Relaxed point defects in TlGa3Mo3O11 (P63mc)

Each is one defect in a periodic cell, named by the atoms that it adds and removes. Nearby atoms may have rearranged, and its site needn't be the most stable one. Unless it was free, the lattice is the bulk crystal's, which may come from another functional.

O in place of one Ga atom (Ga17Mo18O67Tl6, charge -4, atomic moments summing to 0.9 μB), loosely relaxed in r2SCAN:
108
Lattice="8.5414 4.9314 0 0 9.8628 0 0 0 14.3571" pbc="T T T"
O 2.865 1.66 0.92
O 0.001 6.575 0.929
O 5.676 6.592 0.92
O -0.001 1.637 1.103
O 1.428 4.115 1.147
O 4.268 4.127 1.129
O 7.119 4.127 1.103
O 2.847 6.585 1.137
O 7.112 9.047 1.145
O 1.42 9.059 1.099
O 4.272 9.059 1.131
O 5.693 11.518 1.137
Ga 2.848 4.944 2.27
Ga 5.692 9.878 2.27
Ga 0.001 0.019 2.428
O 1.401 0.818 3.36
O 7.14 5.755 3.359
O 0.007 8.275 3.376
Tl 5.871 3.421 3.562
O 2.863 3.497 3.589
O 1.577 5.651 3.589
O 4.089 5.682 3.606
Tl 2.672 8.347 3.562
O 5.685 8.43 3.59
O 4.453 10.617 3.607
O 6.966 10.58 3.591
Ga 2.907 1.692 3.665
Ga 5.63 6.625 3.666
Tl 8.537 7.972 3.695
Ga 8.54 11.463 3.661
Ga 2.812 4.955 4.974
Ga 5.73 9.888 4.975
O 2.842 1.673 5.688
O 0.001 6.582 5.679
O 5.7 6.607 5.688
O 6.543 4.032 5.927
O 2.001 8.961 5.927
O 0 1.831 6.122
O 1.39 4.142 6.116
O 2.864 6.584 6.128
O 7.153 9.075 6.123
O 5.68 11.517 6.129
O 4.083 4.133 6.179
O 4.46 9.067 6.178
O 0.002 8.77 6.749
Mo 1.555 2.378 7.145
Mo 4.11 2.42 7.138
Mo 0 5.147 7.146
Mo 5.68 5.12 7.126
Mo 6.985 7.31 7.147
Mo 1.293 7.418 7.143
Mo 4.431 7.353 7.138
Mo 2.857 10.05 7.127
Mo 7.25 12.347 7.14
O 0 3.314 8.325
O 5.705 3.314 8.326
O 7.126 5.723 8.322
O 1.406 5.764 8.345
O 2.836 8.245 8.326
O 1.412 10.653 8.322
O 7.131 10.7 8.343
O 2.816 3.261 8.396
O 4.27 5.786 8.382
O 5.726 8.191 8.399
O 4.27 10.717 8.38
O 8.54 12.846 8.748
Ga 2.844 4.949 9.408
Ga 5.697 9.881 9.407
Ga 8.54 14.692 9.396
Ga 0.002 3.288 10.402
Ga 5.698 3.293 10.452
Ga 2.846 8.224 10.454
O 1.566 4.193 10.71
O 4.128 4.198 10.712
O 7.239 4.228 10.744
O 2.836 6.417 10.716
O 8.538 6.408 10.668
O 4.412 9.134 10.712
O 6.975 9.122 10.708
O 1.302 9.158 10.742
O 5.699 11.349 10.717
Tl 2.842 1.648 10.839
Tl 5.703 6.581 10.841
Tl 0.001 6.554 10.909
Ga 2.841 4.937 12.104
Ga 8.541 4.961 12.098
Ga 5.699 9.869 12.104
O 5.697 3.297 12.836
O 2.844 8.228 12.835
O -0.001 3.296 12.851
O 1.429 0.844 13.188
O 2.853 3.3 13.203
O 1.433 5.745 13.23
O 4.263 5.77 13.196
O 7.114 5.774 13.191
O 0 8.235 13.201
O 5.688 8.231 13.202
O 4.28 10.7 13.199
O 7.109 10.677 13.227
Mo 1.268 2.564 14.274
Mo 4.428 2.565 14.264
Mo 0.001 4.762 14.276
Mo 5.697 4.765 14.262
Mo 1.575 7.5 14.267
Mo 4.112 7.498 14.262
Mo 7.273 7.495 14.276
Mo 2.846 9.695 14.261
Mo 6.967 12.432 14.266

O in place of one Tl atom (Ga18Mo18O67Tl5, charge -1), loosely relaxed in r2SCAN:
108
Lattice="8.5414 4.9314 0 0 9.8628 0 0 0 14.3571" pbc="T T T"
O 5.696 6.569 0.988
O 2.853 11.506 0.975
O 8.538 11.511 0.995
O 1.48 4.123 1.128
O 4.301 4.099 1.14
O 4.262 9.028 1.148
O 5.675 11.503 1.132
O 7.114 13.96 1.148
O 0.002 1.628 1.158
O 2.853 6.567 1.152
O 1.426 9.038 1.159
O 7.101 9.065 1.163
Ga 2.929 4.898 2.242
Ga 8.528 4.927 2.273
Ga 5.639 9.868 2.279
O 0.474 4.778 3.52
Tl 5.667 3.346 3.57
O 2.924 3.475 3.586
O 7.243 5.605 3.583
O 1.71 5.672 3.597
O 4.157 5.708 3.58
O 0.015 8.327 3.569
Tl 2.81 8.254 3.583
O 5.738 8.427 3.589
O 4.223 10.477 3.569
O 1.235 10.567 3.592
O 6.643 10.833 3.61
Ga 2.75 1.683 3.675
Ga 5.75 6.627 3.665
Ga 8.351 11.44 3.668
Ga 8.525 4.938 4.949
Ga 2.921 4.891 4.988
Ga 5.637 9.861 4.954
O 2.842 1.65 5.702
O 5.693 6.573 5.694
O 8.529 11.509 5.682
O 1.46 4.118 6.107
O 4.296 4.097 6.107
O 2.853 6.565 6.085
O 8.535 6.569 6.095
O 1.416 9.041 6.082
O 4.251 9.032 6.09
O 7.093 9.057 6.098
O 5.67 11.501 6.115
O 7.112 13.967 6.085
Mo 1.56 2.39 7.118
Mo -0.001 5.093 7.102
Mo 5.709 5.106 7.145
Mo 1.274 7.306 7.122
Mo 4.415 7.309 7.132
Mo 6.974 7.323 7.114
Mo 2.834 10.032 7.137
Mo 7.259 12.238 7.131
Mo 4.119 12.232 7.154
O 2.839 8.214 8.199
O 8.537 8.226 8.172
O 5.697 13.148 8.229
O 1.412 5.755 8.347
O 0.001 8.21 8.347
O 1.42 0.829 8.355
O 2.839 3.276 8.366
O 4.278 5.755 8.358
O 7.121 5.768 8.357
O 5.695 8.211 8.354
O 4.256 10.675 8.367
O 7.133 10.681 8.353
Ga 0.003 0.002 9.438
Ga 2.836 4.931 9.436
Ga 5.704 9.854 9.437
O 4.117 4.193 10.747
O 7.271 4.202 10.748
O 5.697 11.327 10.748
O 0.003 1.472 10.765
O 1.568 4.2 10.764
O 2.841 6.399 10.753
Tl 0.003 6.574 10.787
Tl 5.697 6.571 10.792
Ga 2.851 8.217 10.82
O 1.277 9.128 10.754
O 4.428 9.12 10.757
O 6.973 9.12 10.763
Tl 2.852 11.504 10.793
Ga 5.698 13.148 10.774
Ga 0.004 3.284 10.864
Ga 0.003 0.003 12.139
Ga 2.842 4.929 12.137
Ga 5.704 9.855 12.138
O 5.707 13.146 12.835
O 0.001 3.293 12.885
O 2.846 8.212 12.856
O 1.432 0.827 13.239
O 2.849 3.274 13.226
O 4.276 5.75 13.23
O 1.415 5.759 13.241
O 7.121 5.763 13.242
O 0.006 8.217 13.236
O 5.7 8.205 13.244
O 4.272 10.676 13.23
O 7.136 10.682 13.236
Mo 1.277 2.553 14.319
Mo 0.004 4.758 14.335
Mo 5.709 4.759 14.276
Mo 1.57 7.478 14.3
Mo 4.124 7.474 14.29
Mo 7.273 7.495 14.332
Mo 2.842 9.689 14.292
Mo 4.423 12.41 14.27
Mo 6.974 12.404 14.283

O in place of one Tl atom (Ga18Mo18O67Tl5, charge -3), loosely relaxed in r2SCAN:
108
Lattice="8.5414 4.9314 0 0 9.8628 0 0 0 14.3571" pbc="T T T"
Mo 0.018 4.762 0.028
Mo 7.285 7.446 0.231
O 0.235 1.242 0.714
O 5.518 6.508 1.041
O 0.016 6.612 1.045
O 6.984 9.289 1.045
O 2.895 11.507 0.997
O 4.26 4.099 1.138
O 2.834 6.581 1.147
O 1.462 4.109 1.228
O 7.082 4.139 1.179
O 1.483 9.011 1.174
O 4.249 9.039 1.172
O 5.692 11.573 1.191
O 7.498 7.266 2.128
Ga 2.883 4.961 2.29
Ga 8.467 5.109 2.305
Ga 5.673 9.91 2.298
Ga 5.912 6.705 3.167
O 4.23 5.75 3.498
O 1.21 0.823 3.594
Tl 5.699 3.355 3.612
O 2.903 3.514 3.614
O 1.624 5.716 3.598
Ga 0.008 6.554 3.595
Tl 2.885 8.213 3.581
O 0.067 8.381 3.566
O 5.558 8.457 3.607
O 6.967 10.601 3.606
O 4.379 10.665 3.593
Ga 2.789 1.706 3.668
O 7.148 5.44 3.737
Ga 2.891 4.98 4.936
Ga -0.001 9.851 4.96
Ga 5.715 9.856 4.951
O 2.854 1.652 5.694
O 0.008 6.59 5.7
O 5.7 6.589 5.755
O 0.006 1.634 6.109
O 1.448 4.128 6.09
O 4.287 4.129 6.096
O 2.867 6.592 6.093
O 1.431 9.05 6.098
O 4.28 9.059 6.111
O 7.118 9.05 6.103
O 5.699 11.51 6.1
O 7.134 13.963 6.137
Mo 1.57 2.397 7.115
Mo 4.132 2.392 7.139
Mo 0.015 5.096 7.116
Mo 1.285 7.318 7.141
Mo 6.984 7.321 7.144
Mo 2.854 10.045 7.142
Mo 7.272 12.241 7.148
Mo 5.706 5.118 7.165
Mo 4.439 7.325 7.163
O 0.025 3.302 8.161
O 2.846 8.239 8.211
O 5.699 13.142 8.219
O 1.434 0.844 8.364
O 2.848 3.292 8.357
O 1.429 5.754 8.356
O 4.275 5.763 8.373
O 7.134 5.768 8.382
O 0.012 8.211 8.371
O 5.715 8.234 8.38
O 4.272 10.7 8.368
O 7.143 10.677 8.367
Ga 2.841 4.926 9.45
Ga 0.013 0.012 9.46
Ga 5.713 9.872 9.469
O 1.277 9.129 10.748
O 0.007 1.485 10.8
O 1.564 4.194 10.798
O 4.125 4.203 10.754
O 7.273 4.218 10.771
O 2.831 6.405 10.751
Tl 0.002 6.593 10.826
Ga 2.855 8.226 10.829
O 4.441 9.125 10.781
O 6.984 9.127 10.813
O 5.716 11.335 10.764
Tl 2.863 11.497 10.804
Ga 5.704 13.154 10.83
Tl 5.71 6.576 10.867
Ga 0.004 3.288 11.012
Ga 0.016 0.049 12.194
Ga 2.829 4.949 12.155
Ga 5.741 9.84 12.206
O 2.842 8.221 12.83
O 5.718 13.146 12.845
O 8.499 8.19 12.988
O 1.599 10.696 13.088
O 2.873 3.289 13.208
O 4.247 5.754 13.223
O 7.17 10.756 13.219
O 1.406 5.755 13.253
O 7.048 5.776 13.253
O 5.704 8.176 13.312
O 0.008 8.265 13.257
O 4.335 10.682 13.256
Mo 1.352 2.586 14.34
Mo 5.677 4.759 14.282
Mo 1.577 7.506 14.304
Mo 4.102 7.49 14.285
Mo 2.845 9.682 14.275
Mo 4.443 12.406 14.288
Mo 6.981 12.429 14.308

O in place of one Tl atom (Ga18Mo18O67Tl5, charge -2, atomic moments summing to 0.9 μB), loosely relaxed in r2SCAN:
108
Lattice="8.5414 4.9314 0 0 9.8628 0 0 0 14.3571" pbc="T T T"
Mo 1.351 2.599 0.012
Mo 0.073 4.799 0.02
Mo 7.208 7.453 0.308
O 0.243 1.354 0.879
O 6.976 9.395 0.89
O 0.031 6.61 1.001
O 2.895 11.525 0.999
O 4.269 4.09 1.143
O 5.507 6.47 1.058
O 2.826 6.586 1.139
O 1.468 4.139 1.244
O 7.107 4.103 1.163
O 1.475 9.012 1.168
O 4.251 9.036 1.164
O 5.697 11.57 1.172
O 7.341 7.517 2.102
Ga 2.901 4.964 2.304
Ga 0.026 9.825 2.286
Ga 5.67 9.906 2.289
Ga 5.88 6.685 3.254
O 4.234 5.73 3.524
O 1.245 0.766 3.579
Tl 5.706 3.343 3.617
O 2.908 3.503 3.611
O 7.23 5.486 3.616
O 1.641 5.709 3.611
Tl 2.89 8.2 3.612
O 0.063 8.337 3.588
O 5.522 8.453 3.615
O 6.978 10.558 3.583
O 4.401 10.683 3.586
Ga 2.794 1.696 3.675
Ga 0.015 6.507 3.678
Ga 0.004 0.014 4.953
Ga 2.883 4.954 4.954
Ga 5.706 9.86 4.954
O 2.853 1.648 5.693
O 0.005 6.581 5.694
O 5.707 6.584 5.733
O 0.007 1.64 6.095
O 1.444 4.124 6.094
O 4.286 4.121 6.098
O 2.863 6.588 6.095
O 1.429 9.048 6.1
O 4.273 9.057 6.11
O 7.116 9.053 6.1
O 5.701 11.512 6.097
O 7.133 13.969 6.11
Mo 1.572 2.393 7.114
Mo 4.127 2.385 7.139
Mo 0.01 5.101 7.117
Mo 1.28 7.315 7.141
Mo 6.982 7.32 7.133
Mo 2.851 10.046 7.144
Mo 7.277 12.243 7.142
Mo 5.71 5.118 7.154
Mo 4.438 7.32 7.152
O 0.021 3.301 8.152
O 2.844 8.233 8.221
O 5.703 13.143 8.217
O 1.429 0.846 8.365
O 2.845 3.289 8.36
O 1.424 5.752 8.36
O 4.28 5.759 8.366
O 7.136 5.769 8.372
O 0.008 8.215 8.37
O 5.716 8.227 8.374
O 4.271 10.695 8.369
O 7.14 10.679 8.367
Ga 2.835 4.924 9.443
Ga 0.01 0.018 9.464
Ga 5.714 9.864 9.464
O 4.117 4.191 10.749
O 2.839 6.402 10.748
O 0 1.487 10.82
O 1.559 4.19 10.818
O 7.27 4.228 10.778
Tl 5.707 6.582 10.846
Ga 2.855 8.226 10.787
O 1.283 9.144 10.752
O 4.446 9.118 10.778
O 6.983 9.122 10.821
O 5.709 11.333 10.754
Tl 2.863 11.494 10.791
Tl 8.54 11.527 10.792
Ga 5.706 13.153 10.79
Ga -0.001 3.286 11.041
Ga 2.854 4.94 12.136
Ga 0.009 0.057 12.195
Ga 5.746 9.846 12.194
O 2.85 8.234 12.836
O 5.708 13.149 12.832
O 8.447 8.161 13.038
O 2.845 3.287 13.237
O 1.417 5.75 13.237
O 4.252 5.742 13.227
O 0.019 8.275 13.246
O 1.554 10.709 13.155
O 4.329 10.676 13.248
O 7.202 10.787 13.159
O 7.075 5.784 13.333
O 5.699 8.168 13.33
Mo 5.677 4.746 14.287
Mo 1.569 7.508 14.288
Mo 4.104 7.475 14.286
Mo 2.856 9.707 14.275
Mo 4.447 12.403 14.288
Mo 6.981 12.419 14.273

O in place of one Mo atom (Ga18Mo17O67Tl6, charge -2), loosely relaxed in r2SCAN:
108
Lattice="8.5414 4.9314 0 0 9.8628 0 0 0 14.3571" pbc="T T T"
O 0.496 2 0.379
O 5.674 6.598 0.993
O 8.521 11.523 0.98
O 1.365 4.35 1.111
O 4.281 9.041 1.137
O 1.39 9.064 1.139
O 7.119 9.051 1.138
O 2.976 11.434 1.124
O 4.266 4.135 1.176
O 2.848 6.621 1.174
O 5.695 11.522 1.156
O 7.096 13.948 1.186
O 8.233 6.608 1.536
Ga 2.858 4.959 2.236
Ga 5.675 9.879 2.207
Ga 8.523 14.675 2.288
Ga 2.842 11.489 3.029
O 2.825 3.431 3.478
O 1.293 10.579 3.515
O 4.398 10.597 3.532
O 7.251 5.612 3.631
O 1.592 5.671 3.586
O 4.131 5.651 3.582
Tl 2.863 8.258 3.603
O 0.019 8.352 3.612
O 5.698 8.387 3.563
O 6.956 10.592 3.569
Tl 5.646 13.111 3.597
Tl 0.043 3.269 3.675
Ga 5.702 6.572 3.661
Ga 8.538 11.467 3.666
Ga 2.858 4.899 4.932
Ga 5.666 9.869 4.921
Ga 0.03 9.87 4.96
O 0.004 6.562 5.681
O 5.697 6.578 5.676
O 2.853 11.504 5.729
O 0.007 1.644 6.063
O 1.434 4.106 6.057
O 4.276 4.104 6.058
O 2.854 6.57 6.06
O 1.431 9.04 6.067
O 4.271 9.037 6.06
O 7.113 9.04 6.061
O 5.696 11.501 6.059
O 7.124 13.968 6.069
Mo 1.586 2.377 7.129
Mo 0.002 5.09 7.114
Mo 5.702 5.102 7.111
Mo 1.287 7.307 7.115
Mo 4.424 7.307 7.111
Mo 6.971 7.314 7.112
Mo 2.855 10.039 7.135
Mo 4.125 12.235 7.132
Mo 7.266 12.24 7.111
O 8.533 8.221 8.14
O 2.856 8.201 8.162
O 5.714 13.157 8.158
O 1.421 0.822 8.34
O 2.854 3.296 8.338
O 1.424 5.747 8.334
O 4.28 5.753 8.33
O 7.123 5.758 8.338
O 0.002 8.212 8.326
O 5.7 8.213 8.34
O 4.289 10.677 8.343
O 7.128 10.681 8.335
Ga 0.007 0.01 9.443
Ga 2.854 4.928 9.444
Ga 5.709 9.862 9.455
O 4.159 4.22 10.716
O 2.859 6.4 10.74
O 1.276 9.087 10.692
O 0.013 1.487 10.785
O 1.589 4.192 10.772
O 7.278 4.218 10.753
Tl 0.028 6.582 10.798
Tl 5.711 6.574 10.79
Ga 2.864 8.22 10.848
O 4.443 9.124 10.764
O 6.979 9.135 10.758
O 5.722 11.34 10.759
Tl 2.835 1.66 10.929
Ga 5.712 13.154 10.87
Ga 0.014 3.303 11.003
Ga 0.039 9.864 12.149
Ga 2.876 4.913 12.151
Ga 5.732 9.882 12.163
O 5.692 3.31 12.848
O 2.858 8.201 12.834
O 8.44 8.367 12.918
O 1.579 10.515 13.068
O 2.994 3.315 13.196
O 1.435 5.787 13.21
O 4.296 5.787 13.23
O 8.531 13.151 13.228
O 7.136 5.751 13.271
O 5.764 8.203 13.254
O 4.319 10.674 13.253
O 7.16 10.715 13.27
Mo 2.783 9.753 14.238
Mo 4.323 2.595 14.261
Mo 0.084 4.762 14.347
Mo 5.684 4.759 14.297
Mo 1.571 7.505 14.266
Mo 4.101 7.492 14.315
Mo 7.253 7.475 14.323
Mo 6.951 12.421 14.307

O in place of one Mo atom (Ga18Mo17O67Tl6, charge -4), loosely relaxed in r2SCAN:
108
Lattice="8.5414 4.9314 0 0 9.8628 0 0 0 14.3571" pbc="T T T"
Mo 4.071 7.462 0.069
Mo 6.964 12.471 0.071
O 7.064 9.074 1.037
O 2.962 11.44 1.141
O 4.246 4.103 1.212
O 1.286 4.294 1.217
O 5.64 6.556 1.197
O 8.314 6.605 1.217
O 4.237 9.022 1.249
O 1.417 9.068 1.213
O 5.694 11.548 1.25
O 8.533 11.564 1.197
O 7.09 4.172 1.257
O 2.781 6.57 1.257
Ga 5.683 9.87 2.219
Ga 2.811 4.912 2.26
Ga 8.54 4.975 2.26
Ga 2.873 11.492 3.049
Ga 0.012 6.581 3.217
Ga 5.695 6.563 3.216
O 1.301 0.767 3.524
O 2.835 3.422 3.524
O 5.722 8.374 3.534
O 6.998 10.585 3.535
Tl 0.023 3.276 3.618
O 1.566 5.67 3.6
O 4.133 5.651 3.563
O 7.262 5.674 3.6
O 0.021 8.391 3.562
O 4.42 10.6 3.565
Tl 2.856 8.236 3.677
Tl 5.684 13.135 3.678
Ga 2.862 4.912 4.933
Ga 0.024 9.86 4.933
Ga 5.707 9.856 4.914
O 0.022 6.578 5.692
O 5.702 6.556 5.693
O 2.874 11.492 5.728
O 1.451 4.096 6.049
O 7.125 9.037 6.037
O 0.025 1.626 6.05
O 4.279 4.096 6.066
O 2.856 6.556 6.058
O 1.44 9.041 6.066
O 4.285 9.035 6.054
O 5.708 11.497 6.054
O 7.139 13.974 6.058
Mo 1.596 2.366 7.118
Mo 0.015 5.099 7.099
Mo 5.712 5.097 7.119
Mo 1.289 7.3 7.119
Mo 4.434 7.288 7.104
Mo 6.981 7.301 7.099
Mo 2.871 10.029 7.137
Mo 4.139 12.225 7.137
Mo 7.295 12.241 7.104
O 0.017 3.279 8.066
O 2.868 8.201 8.147
O 5.721 13.142 8.147
O 1.434 5.729 8.346
O 4.283 5.74 8.337
O 7.145 5.758 8.346
O 0.018 8.216 8.337
O 5.689 8.21 8.301
O 7.124 10.694 8.301
O 2.855 3.285 8.351
O 1.43 10.68 8.352
O 4.302 10.667 8.364
Ga 2.86 4.901 9.478
Ga 5.739 9.838 9.454
Ga 0.034 9.868 9.478
O 7.105 9.046 10.452
O 4.184 4.178 10.731
O 1.32 9.082 10.731
O 2.88 6.375 10.771
Tl 0.028 6.507 10.786
Tl 5.769 6.588 10.785
O 4.504 9.074 10.824
O 5.784 11.289 10.825
O 7.308 14.044 10.771
O 0.044 1.472 10.878
O 1.595 4.158 10.878
Tl 2.842 1.647 10.982
Ga 2.897 8.194 10.953
Ga 5.741 13.121 10.954
Ga 0.018 3.279 11.317
Ga 2.888 4.891 12.194
Ga 0.056 9.849 12.194
Ga 5.797 9.803 12.218
O 7.432 8.861 12.745
O 2.851 8.171 12.906
O 5.739 13.172 12.907
O 3.103 3.253 13.166
O 1.583 10.483 13.165
O 4.24 5.702 13.325
O 7.13 5.741 13.251
O 1.44 5.752 13.252
O 0.03 8.273 13.325
O 4.397 10.613 13.328
O 5.526 7.963 13.369
O 7.257 10.96 13.371
O 0.629 2.926 13.452
Mo 4.365 2.579 14.299
Mo 0.092 4.69 14.319
Mo 7.373 7.441 14.318
Mo 1.549 7.498 14.35
Mo 2.796 9.725 14.298
Mo 5.672 4.776 14.351

O in place of one Mo atom (Ga18Mo17O67Tl6, charge -1, atomic moments summing to 0.9 μB), loosely relaxed in r2SCAN:
108
Lattice="8.5414 4.9314 0 0 9.8628 0 0 0 14.3571" pbc="T T T"
O 0.499 1.963 0.377
O 5.678 6.575 0.978
O 8.528 11.531 0.963
O 1.368 4.346 1.108
O 4.287 9.047 1.125
O 1.394 9.062 1.134
O 7.119 9.05 1.123
O 3.004 11.455 1.117
O 5.729 11.534 1.091
O 4.244 4.142 1.169
O 2.858 6.62 1.174
O 7.106 13.957 1.171
O 8.229 6.618 1.545
Ga 5.682 9.883 2.202
Ga 2.849 4.972 2.259
Ga 8.526 14.684 2.299
Ga 2.846 11.502 3.073
O 2.825 3.441 3.484
O 1.299 10.585 3.512
O 4.409 10.61 3.511
O 7.253 5.614 3.636
O 1.59 5.68 3.594
O 4.134 5.655 3.587
Tl 2.865 8.258 3.62
O 0.022 8.358 3.613
O 5.7 8.392 3.555
O 6.957 10.601 3.553
Tl 5.654 13.124 3.623
Tl 0.039 3.276 3.69
Ga 5.705 6.577 3.681
Ga 8.537 11.476 3.695
Ga 2.859 4.906 4.946
Ga 5.669 9.87 4.92
Ga 0.029 9.871 4.969
O 0.002 6.564 5.685
O 5.696 6.58 5.683
O 2.854 11.503 5.723
O 0.008 1.645 6.064
O 1.434 4.107 6.062
O 4.277 4.103 6.062
O 2.852 6.574 6.067
O 1.431 9.038 6.072
O 4.271 9.038 6.059
O 7.114 9.043 6.061
O 5.697 11.502 6.056
O 7.123 13.966 6.073
Mo 1.586 2.375 7.128
Mo 0.002 5.091 7.119
Mo 5.702 5.097 7.117
Mo 1.284 7.307 7.123
Mo 4.418 7.313 7.117
Mo 6.976 7.318 7.117
Mo 2.855 10.038 7.135
Mo 4.126 12.232 7.131
Mo 7.265 12.239 7.117
O 8.537 8.222 8.146
O 2.853 8.204 8.176
O 5.712 13.154 8.169
O 1.423 0.823 8.345
O 2.856 3.289 8.342
O 1.422 5.746 8.341
O 4.282 5.752 8.335
O 7.12 5.76 8.342
O 5.699 8.211 8.344
O 4.287 10.676 8.346
O 7.128 10.68 8.341
O 8.54 13.141 8.336
Ga 2.856 4.922 9.431
Ga 8.539 4.939 9.438
Ga 5.71 9.858 9.451
O 4.149 4.215 10.739
O 2.861 6.407 10.727
O 1.268 9.09 10.698
O 0.007 1.486 10.788
O 1.592 4.195 10.776
O 7.27 4.214 10.767
Tl 0.018 6.58 10.767
Tl 5.717 6.581 10.771
Ga 2.861 8.226 10.831
O 4.44 9.13 10.773
O 6.979 9.133 10.764
O 5.718 11.333 10.76
Ga 5.706 13.147 10.846
Tl 2.83 1.641 10.856
Ga 0.015 3.303 10.994
Ga 2.866 4.971 12.115
Ga 0.038 9.87 12.139
Ga 5.732 9.881 12.159
O 2.865 8.196 12.835
O 8.449 8.355 12.92
O 5.684 13.097 12.869
O 1.582 10.512 13.062
O 2.979 3.342 13.204
O 1.442 5.787 13.211
O 4.298 5.767 13.238
O 8.528 13.147 13.236
O 7.116 5.726 13.282
O 5.767 8.197 13.256
O 4.308 10.689 13.263
O 7.171 10.708 13.27
Mo 4.218 2.602 14.243
Mo 2.777 9.736 14.228
Mo 0.092 4.746 14.34
Mo 5.673 4.736 14.305
Mo 1.592 7.501 14.27
Mo 4.11 7.494 14.313
Mo 7.261 7.467 14.323
Mo 6.996 12.413 14.296

O in place of one Mo atom (Ga18Mo17O67Tl6, charge -3, atomic moments summing to 0.9 μB), loosely relaxed in r2SCAN:
108
Lattice="8.5414 4.9314 0 0 9.8628 0 0 0 14.3571" pbc="T T T"
Mo 5.659 4.761 0.015
Mo 1.565 7.485 0.001
Mo 4.087 7.46 0.069
Mo 7.027 12.457 0.063
O 7.074 9.064 1.038
O 2.987 11.453 1.14
O 4.233 4.097 1.214
O 7.1 4.175 1.246
O 1.293 4.297 1.231
O 5.646 6.538 1.192
O 8.326 6.594 1.212
O 4.243 9.023 1.239
O 1.425 9.056 1.21
O 5.73 11.556 1.189
O 8.54 11.576 1.197
O 2.796 6.565 1.255
Ga 5.689 9.873 2.212
Ga 0.008 0.041 2.272
Ga 2.809 4.923 2.285
Ga 2.875 11.504 3.096
Ga 0.013 6.588 3.261
Ga 5.698 6.567 3.255
O 1.308 0.769 3.526
O 2.837 3.43 3.538
O 5.722 8.382 3.532
O 4.431 10.614 3.547
O 6.994 10.594 3.521
Tl 0.02 3.279 3.633
O 1.568 5.678 3.611
O 4.135 5.654 3.574
O 7.268 5.677 3.602
O 0.022 8.398 3.569
Tl 2.86 8.241 3.691
Tl 5.687 13.143 3.701
Ga 0.021 9.863 4.944
Ga 5.708 9.859 4.912
Ga 2.863 4.921 4.951
O 0.016 6.582 5.684
O 5.701 6.56 5.686
O 2.872 11.494 5.718
O 4.282 9.039 6.05
O 7.124 9.04 6.034
O 5.704 11.501 6.049
O 0.024 1.629 6.051
O 1.451 4.1 6.053
O 4.278 4.099 6.07
O 2.853 6.563 6.062
O 1.436 9.044 6.068
O 7.133 13.978 6.058
Mo 1.593 2.369 7.114
Mo 0.014 5.102 7.096
Mo 5.711 5.103 7.118
Mo 1.284 7.302 7.117
Mo 4.432 7.293 7.102
Mo 6.979 7.304 7.097
Mo 2.869 10.031 7.131
Mo 4.138 12.226 7.131
Mo 7.29 12.245 7.101
O 0.015 3.283 8.068
O 2.865 8.205 8.148
O 5.717 13.145 8.148
O 1.431 5.732 8.345
O 4.283 5.743 8.339
O 7.142 5.761 8.347
O 0.012 8.217 8.338
O 5.687 8.214 8.298
O 7.121 10.697 8.298
O 2.855 3.282 8.352
O 1.431 10.684 8.352
O 4.297 10.671 8.363
Ga 5.733 9.843 9.442
Ga 2.863 4.901 9.459
Ga 0.024 9.865 9.467
O 7.09 9.055 10.458
O 1.311 9.09 10.732
O 4.173 4.175 10.757
O 2.88 6.384 10.758
Tl 0.019 6.513 10.759
Tl 5.767 6.587 10.762
O 4.495 9.081 10.823
O 5.776 11.284 10.831
O 7.3 14.043 10.785
O 0.036 1.475 10.875
O 1.596 4.162 10.873
Ga 2.89 8.204 10.936
Tl 2.834 11.491 10.879
Ga 5.735 13.113 10.958
Ga 0.014 3.284 11.282
Ga 2.874 4.948 12.16
Ga 5.81 9.778 12.202
Ga 0.047 9.857 12.186
O 7.455 8.831 12.738
O 2.855 8.162 12.908
O 5.741 13.101 12.944
O 3.093 3.284 13.189
O 1.573 10.477 13.172
O 1.444 5.747 13.257
O 4.249 5.678 13.331
O 7.112 5.716 13.269
O 0.027 8.265 13.329
O 4.384 10.621 13.334
O 5.532 7.962 13.359
O 7.264 10.928 13.384
O 0.661 2.924 13.479
Mo 4.263 2.563 14.293
Mo 0.103 4.66 14.323
Mo 7.383 7.434 14.324
Mo 2.791 9.708 14.287
